Relaxed crystal structures

TaNi3 (Pmma), relaxed in r2SCAN:
{"group": "Pmma", "cell": {"a": 8.429, "b": 5.08, "c": 4.484}, "sites": [["Ta", "2a", 0, 0, 0], ["Ta", "2f", 0.25, 0.5, 0.3241], ["Ni", "2b", 0, 0.5, 0], ["Ni", "4h", 0, 0.252, 0.5], ["Ni", "2e", 0.25, 0, 0.3366], ["Ni", "4k", 0.25, 0.2516, 0.8248]]}

TaNi3 (P63/mmc), relaxed in r2SCAN:
{"group": "P6_3/mmc", "cell": {"a": 5.087, "c": 4.277}, "sites": [["Ta", "2c", "1/3", "2/3", 0.25], ["Ni", "6h", 0.8371, 0.6742, 0.25]]}

TaNi3 (Cmcm), relaxed in r2SCAN:
{"group": "Cmcm", "cell": {"a": 5.075, "b": 17.821, "c": 4.24}, "sites": [["Ta", "4c", 0, 0.0862, 0.25], ["Ta", "4c", 0, 0.335, 0.25], ["Ni", "4c", 0, 0.5791, 0.25], ["Ni", "4c", 0, 0.8324, 0.25], ["Ni", "8g", 0.2502, 0.2098, 0.25], ["Ni", "8g", 0.2451, 0.4602, 0.25]]}

TaNi3 (I4/mmm), relaxed in r2SCAN:
{"group": "I4/mmm", "cell": {"a": 3.6, "c": 14.871}, "sites": [["Ta", "4e", 0, 0, 0.128], ["Ni", "4c", 0, 0.5, 0], ["Ni", "4d", 0, 0.5, 0.25], ["Ni", "4e", 0, 0, 0.3819]]}

TaNi3 (P4/mmm), no spin, relaxed in r2SCAN:
{"group": "P4/mmm", "cell": {"a": 3.603, "c": 11.116}, "sites": [["Ta", "1a", 0, 0, 0], ["Ta", "2h", 0.5, 0.5, 0.3288], ["Ni", "1c", 0.5, 0.5, 0], ["Ni", "2g", 0, 0, 0.3418], ["Ni", "2e", 0, 0.5, 0.5], ["Ni", "4i", 0, 0.5, 0.1681]]}

TaNi3 (P4/mmm), relaxed in r2SCAN:
{"group": "P4/mmm", "cell": {"a": 3.603, "c": 11.116}, "sites": [["Ta", "1a", 0, 0, 0], ["Ta", "2h", 0.5, 0.5, 0.3288], ["Ni", "1c", 0.5, 0.5, 0], ["Ni", "2g", 0, 0, 0.3418], ["Ni", "2e", 0, 0.5, 0.5], ["Ni", "4i", 0, 0.5, 0.1681]]}

TaNi3 (I4/mmm), no spin, relaxed in r2SCAN:
{"group": "I4/mmm", "cell": {"a": 3.602, "c": 29.656}, "sites": [["Ta", "4e", 0, 0, 0.0642], ["Ta", "4e", 0, 0, 0.3123], ["Ni", "4e", 0, 0, 0.4407], ["Ni", "4e", 0, 0, 0.1876], ["Ni", "4c", 0, 0.5, 0], ["Ni", "4d", 0, 0.5, 0.25], ["Ni", "8g", 0, 0.5, 0.1243]]}

TaNi3 (I4/mmm), relaxed in r2SCAN:
{"group": "I4/mmm", "cell": {"a": 3.601, "c": 37.126}, "sites": [["Ta", "2a", 0, 0, 0], ["Ta", "4e", 0, 0, 0.2989], ["Ta", "4e", 0, 0, 0.4015], ["Ni", "2b", 0, 0, 0.5], ["Ni", "4e", 0, 0, 0.1025], ["Ni", "4e", 0, 0, 0.1972], ["Ni", "8g", 0, 0.5, 0.0504], ["Ni", "8g", 0, 0.5, 0.15], ["Ni", "4d", 0, 0.5, 0.25]]}
